Relaxed surfaces of AuCu3O2 (I4132)

Miller indices refer to the conventional cell with roughly a = 8.7 Å. A slab's termination, or an adsorbate's site, needn't be the most stable one. Unless it was free, the lattice is the bulk crystal's, which may come from another functional.

A (211) slab (12 Au, 36 Cu and 24 O atoms), relaxed in r2SCAN+U:
72
Lattice="7.6013 0 0 0 12.4129 0 0 0 24.8943" pbc="T T F"
O 5.527 6.166 7.175
O 1.532 6.302 7.197
Cu 7.349 6.029 7.326
Cu 5.913 7.885 7.733
Cu 2.225 4.937 8.136
Cu 1.892 7.804 8.147
O 6.598 3.179 8.621
Cu 2.372 11.356 8.583
Au 2.364 1.341 8.681
Au 4.81 0.155 8.842
Cu 4.697 5.919 8.791
O 6.474 9.379 8.813
O 2.39 9.466 8.816
Cu 4.776 3.245 8.856
O 2.932 3.456 8.945
Au 4.433 9.569 8.967
Au 7.142 1.543 9.611
Cu 7.127 4.68 9.564
Cu 6.964 10.91 9.726
Cu 7.221 7.904 9.814
O 3.845 6.045 10.476
Cu 1.966 6.146 10.481
O 0.091 6.205 10.542
Cu 2.142 3.366 10.623
Cu 1.791 9.313 10.559
O 0.077 12.309 10.722
Cu 1.967 12.344 10.879
O 3.816 12.376 11.115
Cu 4.405 4.609 11.527
Au 4.471 7.666 11.511
Cu 4.379 1.543 11.839
Cu 4.495 10.85 11.819
O 1.398 3.159 12.326
O 1.214 9.277 12.324
Au 6.968 3.131 12.447
Au 6.968 6.178 12.447
Cu 6.968 9.261 12.447
Cu 6.968 12.354 12.447
O 4.937 3.159 12.568
O 5.12 9.277 12.57
Cu 1.955 1.543 13.055
Cu 1.839 10.85 13.075
Cu 1.93 4.609 13.368
Au 1.864 7.666 13.383
O 2.518 12.376 13.779
Cu 4.368 12.344 14.015
O 6.258 12.309 14.173
Cu 4.193 3.366 14.271
Cu 4.543 9.313 14.335
O 2.49 6.045 14.418
Cu 4.368 6.146 14.413
O 6.243 6.205 14.352
Cu 6.715 7.904 15.081
Cu 6.972 10.91 15.168
Au 6.794 1.543 15.284
Cu 6.809 4.68 15.331
O 3.402 3.456 15.949
Au 1.901 9.569 15.927
Cu 1.559 3.245 16.038
Au 1.524 0.155 16.053
Cu 1.637 5.919 16.103
O 7.461 9.379 16.082
O 3.945 9.466 16.078
Au 3.97 1.341 16.214
O 7.338 3.179 16.273
Cu 3.962 11.356 16.311
Cu 4.442 7.804 16.748
Cu 4.11 4.937 16.758
Cu 0.421 7.885 17.161
Cu 6.587 6.029 17.568
O 0.807 6.166 17.719
O 4.803 6.302 17.697

A (211) slab (12 Au, 36 Cu and 24 O atoms), relaxed in r2SCAN+U with the first 24 atoms held:
72
Lattice="7.6013 0 0 0 12.4129 0 0 0 24.2432" pbc="T T F"
Cu 6.968 6.141 10.711
O 5.114 6.206 10.693
O 1.22 6.093 10.759
Cu 6.861 9.375 10.787
Cu 7.075 3.169 10.862
O 5.114 12.299 10.89
Cu 6.968 12.347 10.938
O 1.22 0 10.956
Cu 1.793 4.589 11.683
Au 1.9 7.758 11.72
Cu 1.793 1.552 11.796
Cu 1.9 10.927 11.834
O 2.395 3.103 12.616
Au 4.434 3.103 12.616
O 6.474 3.103 12.616
Au 4.434 6.206 12.616
Cu 4.434 9.441 12.616
O 6.288 9.423 12.551
Cu 4.434 12.282 12.616
O 2.58 9.423 12.682
Cu 7.075 1.552 13.436
Cu 6.968 10.927 13.399
Cu 7.075 4.589 13.55
Au 6.968 7.758 13.512
O 2.935 0.007 7.236
O 6.572 6.299 7.204
O 6.561 0.089 7.326
Cu 4.747 0.267 7.442
Cu 4.803 6.015 7.532
O 3.04 5.877 7.607
Cu 5.286 3.52 7.699
Cu 3.45 10.694 7.744
Au 7.151 1.747 8.22
Cu 7.186 4.927 8.198
Cu 6.909 7.733 8.258
Cu 6.974 11.03 8.343
O 3.826 3.174 8.933
O 3.919 9.274 8.936
Au 2.018 0.111 9.041
O 7.431 9.341 9.033
Cu 2.016 3.42 9.075
Cu 2.186 6.033 9.146
Au 1.866 9.19 9.108
O 0.174 3.449 9.161
Cu 4.517 7.667 9.661
Cu 4.362 4.731 9.819
Au 4.444 1.552 9.944
Cu 4.588 10.702 10.009
O 0.289 12.404 13.879
O 0.149 6.095 14.346
Cu 2.076 12.366 14.272
Cu 1.886 3.309 14.42
O 3.939 12.266 14.426
Cu 2.017 6.233 14.454
Cu 2.057 9.476 14.492
O 3.885 6.219 14.578
Au 4.715 1.552 15.293
Cu 4.623 4.644 15.27
Cu 4.434 7.787 15.428
Cu 4.526 10.755 15.36
Cu 7.169 3.473 16.038
Cu 7.342 6.799 16.14
O 5.36 3.234 16.159
O 1.424 3.507 16.211
O 5.008 9.266 16.332
Au 7.025 9.331 16.29
O 1.486 9.485 16.282
Au 6.598 12.135 16.293
Au 1.128 1.352 16.488
Cu 1.98 7.654 16.502
Cu 1.414 11.362 16.5
Cu 1.628 5.322 16.694

A (110) slab (16 Au, 48 Cu and 32 O atoms), relaxed in r2SCAN+U with the first 40 atoms held:
96
Lattice="8.7773 0 0 0 12.4129 0 0 0 26.6329" pbc="T T F"
O 6.663 0.114 11.83
O 8.697 2.99 11.83
Au 1.097 4.655 11.83
O 2.275 6.32 11.83
O 4.308 9.196 11.83
Au 5.486 10.861 11.83
O 2.114 0 11.944
Cu 1.005 1.486 11.896
Cu 5.578 1.617 11.896
O 4.469 3.103 11.944
O 6.503 6.206 11.944
Cu 5.393 7.693 11.896
Cu 1.19 7.824 11.896
O 0.08 9.31 11.944
Cu 5.486 4.655 11.961
Cu 1.097 10.861 11.961
Cu 7.773 0.065 13.316
Cu 7.588 3.038 13.316
Cu 3.384 6.272 13.316
Cu 3.199 9.244 13.316
Cu 3.199 0.065 13.447
Cu 3.384 3.038 13.447
Cu 7.588 6.272 13.447
Cu 7.773 9.244 13.447
O 0.08 0 14.82
O 6.503 3.103 14.82
Cu 5.486 4.655 14.803
O 4.469 6.206 14.82
O 2.114 9.31 14.82
Cu 1.097 10.861 14.803
O 4.308 0.114 14.934
Cu 1.19 1.486 14.868
Cu 5.393 1.617 14.868
O 2.275 2.99 14.934
Au 1.097 4.655 14.934
O 8.697 6.32 14.934
Cu 5.578 7.693 14.868
Cu 1.005 7.824 14.868
O 6.663 9.196 14.934
Au 5.486 10.861 14.934
O 0.34 3.416 6.778
O 6.243 12.1 6.778
Cu 0.176 5.027 7.617
Cu 6.407 10.489 7.617
Cu 7.676 0.223 7.785
Cu 7.684 2.88 7.785
Cu 1.73 3.21 7.98
Cu 4.853 12.306 7.98
Cu 2.405 5.52 8.355
Cu 4.178 9.996 8.355
O 8.658 6.559 8.509
O 6.702 8.958 8.509
O 4.227 6.278 8.684
Cu 5.397 7.713 8.741
Cu 1.186 7.803 8.741
O 2.356 9.238 8.684
Au 5.322 4.564 8.895
Au 1.261 10.952 8.895
O 0.317 0.356 8.987
O 6.266 2.748 8.987
Cu 2.058 1.216 9.175
Cu 4.525 1.887 9.175
Au 2.903 3.477 10.145
Au 3.68 12.04 10.145
Au 7.645 6.262 10.221
Au 7.716 9.255 10.221
Cu 3.443 6.353 10.384
Cu 3.14 9.163 10.384
Cu 7.939 0.173 10.452
Cu 7.421 2.93 10.452
Cu 7.351 6.15 16.228
Cu 8.009 9.366 16.228
Cu 3.298 0.255 16.499
Cu 3.285 2.849 16.499
Au 7.733 3.174 16.481
Au 3.254 6.237 16.509
Au 3.329 9.279 16.509
Au 7.627 12.342 16.481
Au 5.324 4.422 17.847
O 6.361 6.171 17.839
O 0.222 9.345 17.839
Au 1.259 11.094 17.847
Cu 5.333 1.273 17.851
Cu 1.25 1.831 17.851
O 2.309 0.35 18.026
O 4.274 2.753 18.026
Cu 1.1 4.834 18.022
Cu 5.355 7.705 17.976
Cu 1.228 7.811 17.976
Cu 5.483 10.682 18.022
O 0.155 3.277 18.076
O 6.428 12.239 18.076
O 2.18 6.29 18.224
O 4.403 9.226 18.224
Cu 8.116 6.515 18.526
Cu 7.244 9.002 18.526

A (111) slab (20 Au, 60 Cu and 40 O atoms), relaxed in r2SCAN+U:
120
Lattice="12.4129 0 0 6.2065 10.7499 0 0 0 25.7148" pbc="T T F"
O 8.896 1.205 7.131
O 2.802 2.443 7.131
O 6.921 7.102 7.131
Au 0 0 7.736
Cu 7.78 2.636 7.722
Cu 4.6 2.694 7.722
Cu 6.24 5.419 7.722
O 12.413 7.167 7.65
Au 2.916 0.518 7.844
Au 10.506 2.266 7.844
Cu 13.44 2.553 7.78
Au 5.197 7.966 7.844
Cu 7.904 8.584 7.78
Cu 15.895 10.363 7.78
O 6.206 3.583 8.068
Cu 12.253 5.392 8.126
Cu 14.029 7.915 8.126
Cu 10.956 8.192 8.126
Cu 7.445 0.32 8.159
Cu 2.761 4.142 8.159
Cu 8.413 6.288 8.159
O 11.997 3.533 8.436
O 15.768 8.624 8.436
O 9.474 9.343 8.436
O 15.4 5.356 9.585
O 9.352 5.485 9.585
O 12.487 10.658 9.585
O 0 0 10.112
Au 6.206 3.583 10.143
Cu 13.896 6.243 10.213
Cu 10.871 6.344 10.213
Cu 12.472 8.913 10.213
Au 4.666 0.954 10.277
Cu 12.27 3.503 10.293
Au 9.254 3.563 10.277
Au 4.7 6.232 10.277
Cu 15.657 8.874 10.293
Cu 9.312 9.122 10.293
Cu 7.657 0.743 10.579
Cu 10.835 0.792 10.614
Cu 1.475 0.971 10.614
Cu 3.022 3.747 10.579
Cu 7.94 6.26 10.579
Cu 6.31 8.987 10.614
O 12.413 7.167 10.851
O 9.231 1.651 11.016
O 3.021 1.93 11.016
O 6.368 7.169 11.016
O 12.52 3.506 12.149
O 9.189 8.904 12.149
O 15.53 9.09 12.149
O 6.206 3.583 12.195
Cu 6.271 1.819 12.848
Cu 4.647 4.41 12.848
Cu 7.702 4.521 12.848
Cu 9.246 1.682 12.857
Cu 12.477 1.764 12.866
Cu 3.04 1.902 12.857
Cu 14.014 4.394 12.857
Au 10.851 4.461 12.857
Cu 6.333 7.167 12.857
Cu 9.212 7.167 12.857
Au 12.413 7.167 12.857
Au 15.537 7.167 12.857
Cu 7.702 9.812 12.866
Au 10.851 9.872 12.857
Cu 14.014 9.939 12.857
Cu 17.06 9.924 12.866
O 0 0 13.52
O 6.314 0.078 13.566
O 3.117 5.243 13.566
O 9.189 5.429 13.566
O 9.227 1.653 14.699
O 3.024 1.933 14.699
O 6.368 7.164 14.699
O 12.413 7.167 14.864
Cu 7.681 2.613 15.101
Cu 4.628 2.791 15.101
Cu 13.864 2.84 15.136
Cu 6.31 5.346 15.101
Cu 7.94 8.073 15.136
Cu 15.434 10.587 15.136
Au 3.047 0.02 15.437
Cu 6.063 0.08 15.422
Au 10.872 2.629 15.437
Cu 9.312 5.211 15.422
Cu 3.244 5.459 15.422
Au 4.7 8.101 15.437
Cu 12.472 5.42 15.502
Cu 10.871 7.989 15.502
Cu 13.896 8.091 15.502
Au 0 0 15.572
O 6.206 3.583 15.602
O 12.487 3.675 16.13
O 9.352 8.848 16.13
O 15.4 8.977 16.13
O 5.791 0.051 17.279
O 9.474 4.99 17.279
O 3.355 5.709 17.279
O 0 0 17.646
Cu 13.652 3.264 17.556
Cu 10.956 6.141 17.589
Cu 14.029 6.418 17.589
Cu 8.413 8.045 17.556
Cu 12.253 8.941 17.589
Cu 15.174 10.191 17.556
Cu 7.234 1.03 17.934
Au 4.3 1.317 17.871
Au 9.122 3.065 17.871
Cu 3.482 3.97 17.934
Cu 7.904 5.75 17.934
Au 5.197 6.367 17.871
Cu 1.573 0.947 17.993
Cu 10.806 0.889 17.993
Au 6.206 3.583 17.979
Cu 6.24 8.914 17.993
O 12.413 7.167 18.064
O 9.008 1.14 18.584
O 2.69 2.378 18.584
O 6.921 7.231 18.584

A (321) slab (20 Au, 60 Cu and 40 O atoms), relaxed in r2SCAN+U with the first 44 atoms held:
120
Lattice="7.6013 0 0 -2.5338 18.961 0 0 0 27.0361" pbc="T T F"
Cu -0.633 14.984 11.703
O 1.406 0.677 11.802
O 4.928 0.677 11.802
Au 6.968 0.677 11.802
Au 4.434 5.417 11.802
O 0.046 10.034 11.845
Cu 1.9 10.072 11.901
O 3.754 10.133 11.931
Cu -0.527 17.96 12.314
Au 6.968 3.724 12.388
Cu 2.007 13.262 12.438
Cu 4.434 8.508 12.512
O 0.046 16.277 12.846
O 1.22 6.896 12.932
Cu 1.9 16.209 12.851
O 3.754 16.153 12.889
Cu 2.007 1.96 12.999
Cu -0.633 6.9 12.999
Cu 4.327 11.498 13.049
O 5.114 6.871 13.06
Cu 4.327 0.41 13.536
Cu -0.633 9.691 13.536
Cu 4.327 14.502 13.512
Au 1.9 5.079 13.561
Cu 1.9 8.212 14.048
Au -0.633 12.866 14.147
O 1.406 12.866 14.147
O 4.928 12.866 14.147
Au 4.434 17.607 14.147
O 2.58 3.262 14.19
Cu 4.434 3.3 14.246
O 6.288 3.361 14.276
Cu 2.007 11.188 14.66
Au -0.633 15.914 14.734
Cu 4.541 6.49 14.783
Cu 6.968 1.736 14.858
Cu 4.434 9.438 15.197
O 6.288 9.381 15.234
O 2.58 9.505 15.191
Cu 1.9 0.129 15.345
O 3.754 0.124 15.277
Cu 2.007 14.149 15.345
O 0.046 0.099 15.406
Cu 6.861 4.726 15.395
O 5.51 4.689 7.207
O 1.523 4.796 7.169
Cu -0.262 4.513 7.276
Au 2.246 18.362 7.307
Cu 2.262 3.374 7.993
Cu 5.952 6.289 8.014
Au -0.274 18.755 8.029
O 6.758 1.681 8.053
Cu 4.913 1.739 8.337
Cu 1.885 6.081 8.401
O 3.064 1.855 8.621
Au 4.7 18.801 8.696
Cu 4.689 4.261 8.799
Cu 3.006 16.841 9.193
Cu -0.312 2.926 9.288
O 6.479 7.567 9.341
Cu 2.321 9.432 9.299
O 4.975 16.848 9.379
O 2.369 7.536 9.452
Cu 0.467 13.251 9.453
Au 4.421 7.618 9.56
Cu -0.761 16.791 9.587
Au 2.456 11.775 9.692
Au 4.829 10.423 9.791
O 1.106 16.735 9.786
Cu -0.391 5.98 10.128
Cu 2.194 1.344 10.212
Cu 1.782 15.151 10.41
O 3.868 4.001 10.489
O -1.172 13.688 10.456
Cu 1.997 4.107 10.551
O 0.128 4.215 10.578
Cu -0.622 8.863 10.556
Cu 4.606 13.694 10.727
O 2.77 13.685 10.817
Cu 1.645 18.198 10.851
Cu 4.426 2.378 11.222
Cu 1.786 7.197 11.181
Au -0.724 11.817 11.216
Cu 4.536 16.53 11.197
Au 1.929 17.266 15.838
Cu 1.912 2.841 15.902
Cu 4.345 12.64 15.925
Cu -0.873 7.73 16.046
O 3.635 5.985 16.365
Cu 4.491 1.498 16.478
Au 1.588 6.032 16.503
Au -0.53 10.767 16.522
O 2.662 15.477 16.46
O -1.214 15.41 16.601
Cu 4.52 15.456 16.568
Cu 4.115 4.196 16.737
O -0.449 6.035 16.748
Cu 3.735 7.777 17.099
Cu 4.492 18.758 17.144
Cu -0.449 13.777 17.184
Au 1.346 8.783 17.281
Cu 6.974 2.371 17.404
O 1.204 2.352 17.51
O 5.173 2.883 17.613
Cu 6.227 4.615 17.7
Au 3.694 10.155 17.71
Cu 1.956 12.376 17.678
O 3.812 12.401 17.686
Cu -0.51 16.73 17.737
O 0.138 12.139 17.779
Cu 1.834 0.712 17.973
Cu 1.809 14.972 18.05
Cu 4.469 13.839 18.626
O -0.021 18.169 18.732
Au 1.96 18.311 18.676
O 3.939 18.455 18.839
Cu 4.586 16.771 19.07
Cu -0.642 14.865 19.466
O 1.085 14.536 19.59
O 5.181 15.162 19.634

A (321) slab (20 Au, 60 Cu and 40 O atoms), relaxed in r2SCAN+U with the first 44 atoms held:
120
Lattice="7.6013 0 0 -2.5338 18.961 0 0 0 27.0361" pbc="T T F"
Cu -0.633 14.984 11.703
O 1.406 0.677 11.802
O 4.928 0.677 11.802
Au 6.968 0.677 11.802
Au 4.434 5.417 11.802
O 0.046 10.034 11.845
Cu 1.9 10.072 11.901
O 3.754 10.133 11.931
Cu -0.527 17.96 12.314
Au 6.968 3.724 12.388
Cu 2.007 13.262 12.438
Cu 4.434 8.508 12.512
O 0.046 16.277 12.846
O 1.22 6.896 12.932
Cu 1.9 16.209 12.851
O 3.754 16.153 12.889
Cu 2.007 1.96 12.999
Cu -0.633 6.9 12.999
Cu 4.327 11.498 13.049
O 5.114 6.871 13.06
Cu 4.327 0.41 13.536
Cu -0.633 9.691 13.536
Cu 4.327 14.502 13.512
Au 1.9 5.079 13.561
Cu 1.9 8.212 14.048
Au -0.633 12.866 14.147
O 1.406 12.866 14.147
O 4.928 12.866 14.147
Au 4.434 17.607 14.147
O 2.58 3.262 14.19
Cu 4.434 3.3 14.246
O 6.288 3.361 14.276
Cu 2.007 11.188 14.66
Au -0.633 15.914 14.734
Cu 4.541 6.49 14.783
Cu 6.968 1.736 14.858
Cu 4.434 9.438 15.197
O 6.288 9.381 15.234
O 2.58 9.505 15.191
Cu 1.9 0.129 15.345
O 3.754 0.124 15.277
Cu 2.007 14.149 15.345
O 0.046 0.099 15.406
Cu 6.861 4.726 15.395
O 5.518 4.678 7.211
O 1.533 4.773 7.176
Cu -0.254 4.502 7.276
Au 2.231 18.37 7.284
O 6.777 1.681 8.04
Cu 2.27 3.346 7.99
Cu 5.956 6.277 8.02
Au -0.287 18.738 7.993
Cu 4.935 1.747 8.335
Cu 1.887 6.064 8.404
O 3.092 1.847 8.637
Au 4.698 18.801 8.694
Cu 4.695 4.247 8.8
Cu 2.991 16.858 9.176
Cu -0.321 2.916 9.298
O 6.472 7.562 9.346
Cu 2.32 9.428 9.298
O 2.36 7.531 9.447
O 4.962 16.852 9.38
Cu 0.47 13.258 9.47
Au 4.413 7.611 9.556
Cu -0.772 16.799 9.591
Au 2.457 11.77 9.695
Au 4.827 10.415 9.79
O 1.096 16.74 9.791
Cu -0.395 5.98 10.139
Cu 2.204 1.32 10.205
Cu 1.784 15.161 10.409
O 3.867 4.002 10.49
Cu 1.995 4.107 10.539
O -1.179 13.685 10.463
O 0.126 4.212 10.577
Cu -0.623 8.859 10.559
Cu 4.598 13.698 10.729
O 2.761 13.688 10.813
Cu 1.643 18.198 10.854
Cu 4.423 2.376 11.218
Cu 1.778 7.2 11.179
Au -0.729 11.815 11.221
Cu 4.519 16.533 11.193
Au 1.935 17.253 15.797
Cu 1.927 2.796 15.902
Cu -0.859 7.722 16.034
Cu 4.325 12.691 15.951
Cu 4.48 1.534 16.41
O 3.663 6.028 16.393
O 2.654 15.475 16.44
Au 1.612 6.037 16.511
Au -0.529 10.753 16.526
Cu 4.508 15.489 16.536
O -1.228 15.452 16.591
Cu 4.157 4.232 16.738
O -0.428 6.029 16.743
Cu -0.664 13.7 17.029
Cu 3.676 7.853 17.103
Cu 4.641 18.551 17.157
Au 1.304 8.792 17.34
Cu 7.002 2.327 17.387
O 1.233 2.265 17.507
O 5.199 2.863 17.569
Cu 6.284 4.582 17.701
Au 3.566 10.269 17.7
O 3.772 12.49 17.733
Cu -0.496 16.783 17.709
O 0.082 12.173 17.756
Cu 1.905 12.469 17.885
Cu 1.956 0.658 17.972
Cu 2.371 15.425 18.416
Cu 4.777 13.754 18.631
Au 2.123 18.013 18.717
O 4.112 18.041 18.835
O 0.137 18.133 18.761
Cu 4.879 16.405 19.094
O 1.621 13.922 19.179
Cu -0.096 14.494 19.333
O -1.841 14.908 19.643
